Relaxed surfaces of AcPt4Hg (F-43m)

Miller indices refer to the conventional cell with roughly a = 7.7 Å. A slab's termination, or an adsorbate's site, needn't be the most stable one. Unless it was free, the lattice is the bulk crystal's, which may come from another functional.

A (111) slab (3 Ac, 3 Hg and 12 Pt atoms), relaxed in r2SCAN with the first 6 atoms held:
18
Lattice="5.4989 0 0 -2.7495 4.7622 0 0 0 27.5818" pbc="T T F"
Pt 2.749 0.012 12.39
Pt 1.385 2.375 12.39
Pt 4.114 2.375 12.39
Hg 0 0 14.069
Pt 2.749 1.587 14.618
Ac 0 3.175 15.192
Hg 2.749 1.587 7.906
Pt 0 1.587 7.997
Pt -1.375 3.969 7.997
Pt 1.375 3.969 7.997
Pt 0 3.175 10.208
Ac 0 0 10.669
Pt 1.368 0.79 16.873
Pt 4.131 0.79 16.873
Pt 2.749 3.183 16.873
Hg 0 3.175 18.693
Pt 0 0 19.094
Ac 2.749 1.587 19.575

A (111) slab (3 Ac, 3 Hg and 12 Pt atoms), relaxed in r2SCAN with the first 6 atoms held:
18
Lattice="5.4989 0 0 -2.7495 4.7622 0 0 0 27.59" pbc="T T F"
Hg 0 0 12.39
Pt 2.749 1.587 12.939
Ac 0 3.175 13.512
Pt 1.365 0.788 15.2
Pt 4.134 0.788 15.2
Pt 2.749 3.186 15.2
Hg 2.749 1.587 7.786
Pt 0 3.175 8.487
Ac 0 0 9.041
Pt 2.749 0.014 10.72
Pt 1.387 2.374 10.72
Pt 4.112 2.374 10.72
Hg 0 3.175 16.86
Pt 0 0 17.354
Ac 2.749 1.587 18.09
Pt 0 1.601 19.537
Pt -1.363 3.962 19.537
Pt 1.363 3.962 19.537

A (110) slab (5 Ac, 5 Hg and 20 Pt atoms), relaxed in r2SCAN:
30
Lattice="5.4989 0 0 0 7.7767 0 0 0 29.5273" pbc="T T F"
Hg 2.749 2.664 8.024
Pt 0 2.879 8.093
Ac 0 0.042 9.295
Pt 1.387 4.853 9.397
Pt 4.112 4.853 9.397
Pt 0 2.871 10.714
Pt 2.749 6.752 10.664
Pt 1.377 0.884 12.004
Pt 4.122 0.884 12.004
Ac 2.749 3.76 12.001
Hg 0 5.776 12.009
Pt 0 2.858 13.413
Pt 2.749 6.762 13.391
Hg 2.749 1.869 14.764
Pt 1.367 4.794 14.764
Pt 4.132 4.794 14.764
Ac 0 7.708 14.764
Pt 0 2.858 16.114
Pt 2.749 6.762 16.136
Pt 1.377 0.884 17.523
Pt 4.122 0.884 17.523
Ac 2.749 3.76 17.526
Hg 0 5.776 17.519
Pt 0 2.871 18.813
Pt 2.749 6.752 18.863
Pt 1.387 4.853 20.13
Pt 4.112 4.853 20.13
Ac 0 0.042 20.232
Pt 0 2.879 21.434
Hg 2.749 2.664 21.503

A (100) slab (8 Ac, 8 Hg and 32 Pt atoms), relaxed in r2SCAN:
48
Lattice="7.7767 0 0 0 7.7767 0 0 0 31.3534" pbc="T T F"
Ac 0 0 8.215
Pt 4.911 0.828 9.015
Pt 6.949 2.865 9.015
Pt 0.828 4.911 9.015
Pt 2.865 6.949 9.015
Hg 2.363 2.363 9.062
Hg 5.413 5.413 9.062
Pt 4.835 2.941 10.728
Pt 2.941 4.835 10.728
Pt 6.815 0.962 10.951
Pt 0.962 6.815 10.951
Ac 3.888 0 11.772
Ac 0 3.888 11.772
Pt 2.928 2.928 12.688
Pt 4.849 4.849 12.688
Pt 0.973 0.973 12.808
Pt 6.804 6.804 12.808
Hg 5.822 1.954 13.754
Hg 1.954 5.822 13.754
Pt 2.954 0.989 14.698
Pt 0.989 2.954 14.698
Pt 6.788 4.823 14.698
Pt 4.823 6.788 14.698
Ac 0 0 15.691
Ac 3.888 3.888 15.663
Pt 4.877 0.935 16.655
Pt 6.842 2.9 16.655
Pt 0.935 4.877 16.655
Pt 2.9 6.842 16.655
Hg 1.934 1.934 17.599
Hg 5.843 5.843 17.599
Pt 4.861 2.916 18.545
Pt 2.916 4.861 18.545
Pt 6.816 0.96 18.666
Pt 0.96 6.816 18.666
Ac 3.888 0 19.581
Ac 0 3.888 19.581
Pt 2.927 2.927 20.402
Pt 4.85 4.85 20.402
Pt 0.947 0.947 20.625
Pt 6.83 6.83 20.625
Pt 3.06 1.023 22.338
Hg 6.252 1.525 22.292
Pt 1.023 3.06 22.338
Pt 6.754 4.717 22.338
Hg 1.525 6.252 22.292
Pt 4.717 6.754 22.338
Ac 3.888 3.888 23.138

A (311) slab (5 Ac, 5 Hg and 20 Pt atoms), relaxed in r2SCAN with the first 11 atoms held:
30
Lattice="5.4989 0 0 -2.7495 9.119 0 0 0 26.6466" pbc="T T F"
Pt 1.385 2.898 11.426
Pt 4.114 2.898 11.426
Pt 0 7.455 11.409
Hg 2.749 5.803 11.712
Pt 2.749 0.841 12.59
Ac 0 4.974 13.471
Pt 2.749 3.31 13.753
Pt -1.385 7.872 13.77
Pt 1.385 7.872 13.77
Hg 0 1.658 14.057
Pt 2.749 5.815 14.934
Pt -2.75 9.118 8.145
Hg 2.749 0.34 8.17
Ac 2.75 4.049 8.844
Pt 0 2.404 9.124
Pt -1.385 7.003 9.128
Pt 1.387 7.004 9.129
Pt 0.001 4.955 10.202
Ac 0 0.022 11.112
Ac 2.749 0.838 15.798
Pt 2.75 8.246 16.039
Pt 1.365 3.715 16.071
Pt 4.134 3.715 16.071
Hg 0 6.611 16.555
Pt 0 1.616 17.224
Ac 2.75 5.701 18.165
Pt 0 4.051 18.338
Pt -1.329 8.65 18.273
Pt 1.33 8.648 18.273
Hg 2.752 2.127 19.051

A (331) slab (6 Ac, 6 Hg and 24 Pt atoms), relaxed in r2SCAN with the first 14 atoms held:
36
Lattice="5.4989 0 0 2.7495 11.9847 0 0 0 26.2734" pbc="T T F"
Hg 5.499 6.308 11.237
Pt 5.499 11.363 11.468
Ac 2.749 4.415 11.683
Pt 2.749 7.574 12.341
Pt 1.385 1.57 12.354
Pt 4.114 1.57 12.354
Hg 2.749 10.723 13.021
Pt 5.499 3.794 13.252
Ac 5.499 8.831 13.467
Pt 2.749 0.005 14.125
Pt 4.134 5.985 14.138
Pt 6.864 5.985 14.138
Hg 2.749 3.154 14.805
Pt 2.749 8.209 15.036
Hg 2.749 1.866 8.143
Pt 5.499 2.592 8.107
Ac 5.499 7.591 8.298
Pt 1.393 4.784 8.873
Pt 4.103 4.781 8.872
Pt 5.498 10.977 8.863
Pt 2.751 6.965 9.639
Ac 5.498 0.089 9.847
Pt 4.119 9.156 10.54
Pt 6.877 9.154 10.538
Pt 5.499 3.196 10.642
Ac 5.499 1.243 15.232
Pt 5.499 4.477 15.892
Pt 4.132 10.427 15.901
Pt 6.869 10.429 15.9
Pt 2.75 0.644 16.758
Ac 2.75 5.74 16.997
Pt 1.363 2.831 17.479
Pt 4.14 2.829 17.48
Pt 2.75 8.846 17.582
Hg 5.5 8.493 17.72
Hg 2.751 11.947 18.343

A (211) slab (7 Ac, 7 Hg and 28 Pt atoms), relaxed in r2SCAN with the first 18 atoms held:
42
Lattice="5.4989 0 0 0 13.4696 0 0 0 26.1355" pbc="T T F"
Pt 2.749 0.573 11.086
Hg 2.749 5.612 11.086
Pt 0 7.292 11.075
Ac 2.749 8.98 11.086
Pt 1.365 11.782 11.886
Pt 4.134 11.782 11.886
Hg 0 1.122 12.674
Pt 2.749 2.802 12.662
Ac 0 4.49 12.674
Pt 0 9.553 12.674
Pt 1.385 7.292 13.473
Pt 4.114 7.292 13.473
Pt 0 11.782 14.25
Ac 2.749 0 14.261
Pt 2.749 5.063 14.261
Hg 2.749 10.102 14.261
Pt 1.365 2.802 15.061
Pt 4.134 2.802 15.061
Hg 2.749 1.166 7.819
Pt 0 2.578 8.045
Ac 2.749 4.542 8.004
Pt 2.749 9.525 8.152
Hg 0 9.834 8.217
Pt 1.381 7.271 8.744
Pt 4.118 7.271 8.744
Pt 0 5.05 9.468
Pt 2.749 11.741 9.525
Ac 0 13.303 9.493
Pt 1.392 2.814 10.332
Pt 4.107 2.814 10.332
Pt 2.749 7.253 15.738
Pt 0 0.512 15.848
Ac 0 9.016 15.914
Hg 0 5.532 15.972
Pt 1.411 11.762 16.568
Pt 4.088 11.762 16.568
Pt 0 2.699 17.348
Pt 2.749 9.503 17.284
Ac 2.749 4.36 17.461
Hg 2.749 0.748 17.706
Pt 1.351 7.172 17.987
Pt 4.148 7.172 17.987
